Relaxed structures from a DFT study of interstitial F in amorphous In-Ga-Zn oxide (In:Ga:Zn = 1:1:2)

They can include metastable forms and reference structures, such as a clean host or a free molecule. Learned potentials proposed many of the starting structures, and made any amorphous part.

A periodic cell (FGa18In18O90Zn36, charge -1), relaxed in r2SCAN:
163
Lattice="12.7268 0 0 0 12.7268 0 0 0 12.7268" pbc="T T T"
O 2.573 3.407 0
In 4.465 2.492 0.432
O 4.49 0.377 0.516
Zn 11.124 10.368 0.741
Zn 7.794 0.978 0.818
Ga 10.386 2.654 0.754
Ga 2.068 4.999 0.836
O 3.478 6.183 0.911
O 7.813 5.101 1.015
In 5.606 5.889 0.984
O 7.326 9.159 0.968
O 11.407 12.487 0.971
Zn 0.613 0.227 1.088
Ga 9.586 5.684 1.086
O 12.279 8.726 1.06
O 1.407 11.246 1.115
Zn 7.995 10.919 1.157
O 10.813 4.315 1.426
O 0.625 2.062 1.632
O 6.415 2.006 1.705
Zn 2.659 7.863 1.698
In 5.342 9.575 1.899
O 8.673 12.44 2.084
Zn 7.138 3.702 2.402
Zn 7.772 7.88 2.409
O 10.393 1.908 2.511
O 3.826 2.394 2.52
O 1.531 4.644 2.528
O 9.371 6.818 2.476
O 5.733 7.58 2.466
O 6.141 11.394 2.504
In 5.029 0.514 2.606
O 10.64 10.622 2.6
Ga 10.49 12.556 2.591
O 3.395 9.675 2.687
Ga 2.254 11.138 2.691
In 12.418 3.711 2.793
O 5.617 4.85 2.821
Zn 12.65 8.722 2.97
Zn 2.006 1.857 3.063
O 2.909 0.009 3.287
O 1.616 7.694 3.332
O 8.162 9.198 3.741
O 8.29 3.815 3.913
O 11.934 5.459 3.892
Ga 10.467 6.611 3.912
O 0.942 10.421 3.914
Ga 9.423 2.431 4.018
Ga 9.9 9.735 3.997
O 11.592 0.005 4.106
In 4.391 3.648 4.086
Zn 1.637 5.851 4.065
O 11.122 8.324 4.105
In 7.38 11.683 4.225
In 5.144 6.686 4.339
O 0.717 2.65 4.409
O 8.33 0.958 4.484
O 5.639 0.445 4.637
O 3.523 5.452 4.628
In 2.544 9.137 4.751
Ga 12.535 11.443 5.028
O 9.276 11.119 5.133
Zn 3.686 0.155 5.242
O 4.435 8.456 5.235
Zn 12.161 1.508 5.325
O 6.946 6.773 5.257
Zn 6.821 1.865 5.41
Zn 7.805 5.041 5.41
O 9.716 5.866 5.376
O 3.385 2.145 5.486
Zn 7.443 8.622 5.51
O 10.438 2.456 5.593
O 5.904 3.546 5.584
O 6.607 10.407 5.692
O 3.462 11.013 5.653
O 1.138 5.231 5.944
Zn 11.848 5.316 5.858
O 11.672 10.138 6.008
Zn 9.401 0.647 6.075
O 0.673 12.689 6.086
Ga 4.913 10.021 6.179
In 1.784 3.281 6.281
O 1.54 8.328 6.369
O 11.598 7.224 6.946
Ga 12.573 8.779 6.859
Zn 4.757 2.873 7.01
Zn 2.042 6.554 7.044
Zn 9.502 6.779 7.022
O 8.76 8.675 7.023
O 8.055 1.795 7.079
In 9.832 10.509 7.111
O 10.496 12.447 7.247
Zn 9.572 3.401 7.335
O 8.312 4.928 7.408
O 0.366 2.249 7.495
O 11.349 4.625 7.581
O 3.861 6.533 7.666
Ga 0.706 0.455 7.826
O 5.329 1.18 7.856
O 3.177 3.591 7.929
O 5.066 9.641 7.964
Ga 7.111 1.04 8.449
O 0.067 9.525 8.534
Ga 11.731 6.279 8.578
Zn 4.943 7.837 8.6
Ga 3.916 5.096 8.742
O 0.92 6.539 8.82
O 7.492 11.988 8.797
O 2.221 0.087 8.869
Zn 10.533 0.527 8.888
O 5.648 4.387 8.932
Ga 7.275 5.301 8.883
O 6.781 7.086 8.945
O 10.233 2.464 9.041
In 12.12 3.342 9.108
O 9.91 6.967 9.087
In 8.376 8.426 9.122
Zn 6.006 10.77 9.094
O 9.782 10.1 9.3
O 12.432 12.694 9.34
In 4.091 0.657 9.386
In 1.543 8.476 9.55
O 3.56 8.267 10.045
O 7.185 1.917 10.061
O 11.698 5.215 10.145
Zn 11.541 9.664 10.066
Zn 5.795 3.191 10.442
O 0.957 3.359 10.439
O 8.253 4.685 10.403
O 3.139 5.364 10.42
O 7.194 9.646 10.397
O 4.843 11.753 10.41
Ga 1.243 12.149 10.35
O 9.713 0.279 10.639
Zn 9.018 2.245 10.596
Zn 0.962 5.463 10.609
In 8.46 11.366 10.625
Zn 2.837 3.446 10.717
Zn 9.879 5.726 10.668
O 1.95 10.507 10.685
O 4.194 2.116 10.819
O 12.71 8.278 11.012
Zn 3.686 9.785 11.305
Zn 3.681 6.942 11.619
O 11.973 10.853 11.587
In 11.506 0.191 11.655
O 0.952 0.539 11.787
O 5.608 7.097 12.042
Zn 6.519 8.734 11.962
O 11.477 2.274 12.074
Zn 7.595 4.098 12.125
Ga 5.433 11.971 12.17
Zn 0.736 2.54 12.282
O 5.644 4.005 12.312
O 7.268 12.172 12.308
O 10.209 6.571 12.36
In 0.916 9.702 12.445
F 9.416 10.423 12.368
O 0.789 5.786 12.511
Zn 12.079 7.11 12.514
O 8.748 2.475 12.599
O 2.646 8.545 12.639
O 5.045 10.196 12.596

A periodic cell (FGa18In18O90Zn36, charge -1), relaxed in HSE06:
163
Lattice="12.7268 0 0 0 12.7268 0 0 0 12.7268" pbc="T T T"
O 2.58 3.403 0.009
In 4.47 2.496 0.441
O 4.515 0.39 0.519
Zn 11.119 10.354 0.727
Zn 7.786 0.983 0.809
Ga 10.384 2.64 0.773
Ga 2.076 5 0.827
O 3.48 6.185 0.9
O 7.825 5.1 1.02
In 5.599 5.887 0.982
O 7.327 9.165 0.972
O 11.414 12.472 0.976
Zn 0.609 0.228 1.083
Ga 9.599 5.669 1.095
O 12.294 8.739 1.06
Zn 8.004 10.927 1.143
O 1.416 11.249 1.118
O 10.814 4.293 1.451
O 0.625 2.067 1.638
O 6.416 2.008 1.712
Zn 2.68 7.874 1.692
In 5.361 9.586 1.908
O 8.669 12.452 2.065
Zn 7.141 3.714 2.403
Zn 7.774 7.868 2.392
O 10.371 1.887 2.517
O 3.838 2.403 2.524
O 1.532 4.66 2.517
O 9.379 6.804 2.476
O 5.723 7.586 2.457
O 6.146 11.397 2.521
In 5.043 0.523 2.603
O 10.577 10.609 2.564
Ga 10.476 12.539 2.581
O 3.413 9.684 2.682
Ga 2.266 11.138 2.686
In 12.436 3.732 2.79
O 5.616 4.855 2.804
Zn 12.661 8.718 2.97
Zn 2.013 1.869 3.063
O 2.919 0.011 3.269
O 1.63 7.707 3.326
O 8.15 9.16 3.743
O 8.264 3.769 3.945
O 11.932 5.465 3.891
Ga 10.473 6.619 3.911
O 0.956 10.429 3.914
Ga 9.411 2.397 4.023
Ga 9.874 9.719 3.968
In 4.394 3.662 4.077
Zn 1.659 5.862 4.057
O 11.117 8.335 4.089
O 11.589 12.695 4.088
In 7.37 11.679 4.241
In 5.145 6.704 4.327
O 0.699 2.661 4.402
O 8.321 0.925 4.502
O 5.63 0.445 4.629
O 3.543 5.464 4.599
In 2.548 9.143 4.745
Ga 12.538 11.432 5.032
O 9.265 11.076 5.12
Zn 3.686 0.149 5.217
O 4.428 8.461 5.224
Zn 12.15 1.488 5.278
O 6.925 6.766 5.262
Zn 6.817 1.869 5.401
Zn 7.821 5.057 5.41
O 9.718 5.883 5.372
O 3.352 2.151 5.469
Zn 7.444 8.616 5.514
O 10.43 2.426 5.589
O 5.867 3.523 5.576
O 6.593 10.402 5.681
O 3.455 11.009 5.65
O 1.156 5.232 5.936
Zn 11.868 5.339 5.859
O 11.694 10.136 6.03
Zn 9.374 0.671 6.113
O 0.64 12.7 6.089
Ga 4.904 10.019 6.177
In 1.773 3.286 6.276
O 1.54 8.323 6.343
Ga 12.593 8.777 6.873
Zn 4.718 2.841 6.989
Zn 2.043 6.564 7.05
Zn 9.513 6.777 7.03
O 11.611 7.226 6.951
O 8.761 8.671 7.027
O 8.028 1.811 7.09
In 9.841 10.487 7.086
O 10.435 12.422 7.263
Zn 9.572 3.409 7.356
O 8.316 4.938 7.417
O 0.399 2.262 7.517
O 11.358 4.627 7.576
O 3.856 6.538 7.681
Ga 0.726 0.469 7.824
O 5.309 1.185 7.888
O 3.173 3.611 7.908
O 5.067 9.65 7.957
Ga 7.093 1.056 8.462
O 0.094 9.509 8.545
Ga 11.738 6.28 8.578
Zn 4.944 7.846 8.594
Ga 3.92 5.094 8.738
O 0.918 6.553 8.827
O 7.462 12.01 8.823
O 2.224 0.088 8.879
Zn 10.559 0.515 8.893
Ga 7.276 5.316 8.891
O 6.795 7.101 8.943
O 10.256 2.455 9.044
O 5.65 4.414 8.955
In 12.127 3.349 9.099
O 9.926 6.985 9.091
In 8.385 8.431 9.116
Zn 5.993 10.77 9.109
O 9.779 10.097 9.285
O 12.442 12.683 9.316
In 4.082 0.652 9.41
In 1.544 8.47 9.581
O 7.198 1.945 10.06
O 11.7 5.209 10.13
O 3.556 8.274 10.052
Zn 11.547 9.672 10.055
Ga 1.226 12.143 10.344
Zn 5.788 3.197 10.442
O 0.945 3.354 10.444
O 8.251 4.717 10.411
O 3.136 5.359 10.412
O 7.206 9.643 10.392
O 4.832 11.757 10.425
O 9.724 0.26 10.641
Zn 9.034 2.221 10.604
Zn 0.957 5.452 10.608
In 8.457 11.366 10.606
Zn 2.829 3.45 10.731
Zn 9.888 5.742 10.667
O 1.943 10.515 10.696
O 4.19 2.121 10.816
O 12.716 8.29 11.022
Zn 3.674 9.786 11.325
Zn 3.696 6.939 11.609
O 11.98 10.859 11.579
In 11.497 0.182 11.674
O 0.93 0.532 11.777
Zn 6.527 8.736 11.967
O 11.467 2.251 12.097
Zn 7.603 4.106 12.127
O 5.618 7.094 12.053
Ga 5.436 11.967 12.176
Zn 0.727 2.531 12.282
O 5.651 3.995 12.325
F 9.415 10.416 12.346
O 7.268 12.169 12.293
O 10.231 6.547 12.375
In 0.917 9.716 12.447
O 0.793 5.779 12.51
Zn 12.094 7.118 12.519
O 8.756 2.479 12.602
O 2.632 8.553 12.636
O 5.048 10.198 12.609

A periodic cell (Ga18In18O90Zn36), relaxed in r2SCAN:
162
Lattice="12.7268 0 0 0 12.7268 0 0 0 12.7268" pbc="T T T"
O 2.509 8.754 0.034
O 5.286 10.068 0.021
In 4.504 2.465 0.421
Zn 10.484 9.622 0.518
O 4.475 0.314 0.56
Ga 10.606 2.438 0.718
Zn 7.816 1.047 0.82
Ga 2.137 4.977 0.818
O 3.545 6.22 0.791
O 11.143 0.454 0.945
In 5.682 5.844 0.935
Zn 0.478 0.307 1.134
O 7.863 5.023 1.051
Ga 9.666 5.56 1.062
O 12.11 8.556 1.071
O 10.977 4.25 1.184
Zn 7.96 11.037 1.222
O 1.073 11.279 1.266
O 0.652 2.135 1.541
Zn 2.592 7.813 1.642
O 6.395 2.013 1.708
In 5.277 9.571 2.11
O 8.637 12.564 2.229
O 10.523 10.604 2.252
Zn 7.136 3.688 2.441
O 5.825 7.601 2.377
O 6.263 11.346 2.441
O 3.836 2.409 2.521
O 1.553 4.629 2.5
O 9.452 6.629 2.521
Ga 10.486 12.48 2.537
In 5.01 0.514 2.61
O 10.587 2.198 2.723
O 3.328 9.765 2.712
Ga 2.141 11.186 2.712
In 12.382 3.701 2.766
O 5.616 4.891 2.831
Zn 12.678 8.71 2.929
Zn 2 1.915 3.026
Zn 7.73 7.305 2.957
O 2.871 0.037 3.271
O 1.631 7.677 3.309
O 8.087 9.155 3.395
Ga 9.825 9.695 3.691
O 12.05 5.465 3.928
Ga 10.601 6.607 3.928
O 8.197 3.77 4.027
O 11.091 8.382 4.017
O 0.921 10.378 3.958
O 11.619 12.626 4.007
Ga 9.466 2.494 4.117
In 4.353 3.652 4.105
Zn 1.573 5.819 4.067
In 7.455 11.829 4.207
In 5.111 6.663 4.286
O 0.713 2.634 4.399
O 5.663 0.467 4.596
O 8.374 1.012 4.616
O 3.495 5.476 4.612
In 2.562 9.129 4.74
O 7.095 6.827 4.868
O 9.312 10.962 4.953
O 4.541 8.518 5.075
Ga 12.515 11.394 5.063
Zn 3.656 0.166 5.227
Zn 12.124 1.462 5.213
Zn 6.827 1.959 5.417
Zn 7.886 5.086 5.442
O 9.81 5.863 5.382
Zn 7.509 8.739 5.361
O 3.359 2.114 5.513
O 5.817 3.568 5.622
O 6.647 10.462 5.592
O 3.485 11.021 5.619
O 10.475 2.476 5.7
Zn 11.881 5.251 5.924
O 1.157 5.192 5.99
Ga 4.959 10.062 6.126
O 11.739 10.096 6.091
O 0.59 12.707 6.092
Zn 9.358 0.818 6.27
In 1.739 3.224 6.339
O 1.6 8.302 6.361
O 8.738 8.63 6.917
Ga 12.666 8.766 6.946
Zn 4.72 2.789 7.037
Zn 9.607 6.791 7.031
O 11.675 7.21 6.992
In 9.837 10.435 6.978
Zn 2.052 6.532 7.078
O 7.968 1.884 7.166
O 10.405 12.377 7.22
Zn 9.605 3.449 7.438
O 8.334 4.977 7.394
O 0.374 2.241 7.624
O 11.368 4.607 7.673
O 3.893 6.565 7.656
Ga 0.684 0.446 7.845
O 3.179 3.597 7.936
O 5.062 9.662 7.902
O 5.309 1.151 7.954
Ga 7.097 1.062 8.552
Ga 11.778 6.26 8.633
Zn 4.926 7.886 8.625
O 0.141 9.507 8.615
Ga 3.98 5.091 8.684
O 2.236 0.066 8.873
Zn 10.508 0.394 8.898
O 5.689 4.357 8.907
Ga 7.288 5.306 8.886
O 0.973 6.553 8.879
O 6.756 7.077 8.866
O 7.406 12.015 8.944
O 10.223 2.358 9.038
In 8.345 8.409 9.038
O 9.936 6.993 9.081
Zn 5.948 10.764 9.115
O 9.75 10.055 9.242
In 12.071 3.288 9.274
O 12.421 12.576 9.348
In 4.114 0.563 9.486
In 1.563 8.469 9.725
Zn 11.482 9.59 10.042
O 7.24 1.96 10.148
O 11.718 5.231 10.218
O 3.615 8.291 10.168
O 7.115 9.597 10.282
Ga 1.282 12.128 10.331
O 1.048 3.381 10.426
O 8.254 4.75 10.415
O 3.275 5.353 10.395
Zn 5.825 3.212 10.45
O 9.681 0.137 10.64
Zn 1.056 5.438 10.59
O 4.738 11.609 10.561
Zn 9.103 2.121 10.67
Zn 2.928 3.443 10.695
Zn 9.876 5.778 10.683
In 8.438 11.216 10.721
O 1.847 10.487 10.823
O 4.255 2.075 10.861
O 12.641 8.279 11.056
Zn 3.926 6.868 11.543
Zn 3.669 9.78 11.517
In 11.491 0.088 11.624
O 0.906 0.439 11.807
O 11.501 2.268 11.773
O 11.525 10.695 11.785
Zn 6.818 8.768 12.021
Zn 7.693 4.029 12.126
O 5.83 7.167 12.09
Zn 0.756 2.516 12.206
O 5.709 4.001 12.323
Ga 5.468 11.897 12.267
O 7.274 12.247 12.34
O 10.177 6.613 12.389
O 0.902 5.805 12.475
Zn 12.1 6.968 12.486
In 0.668 9.753 12.547
O 8.58 9.77 12.641
O 8.87 2.434 12.653
O 2.644 3.398 12.702
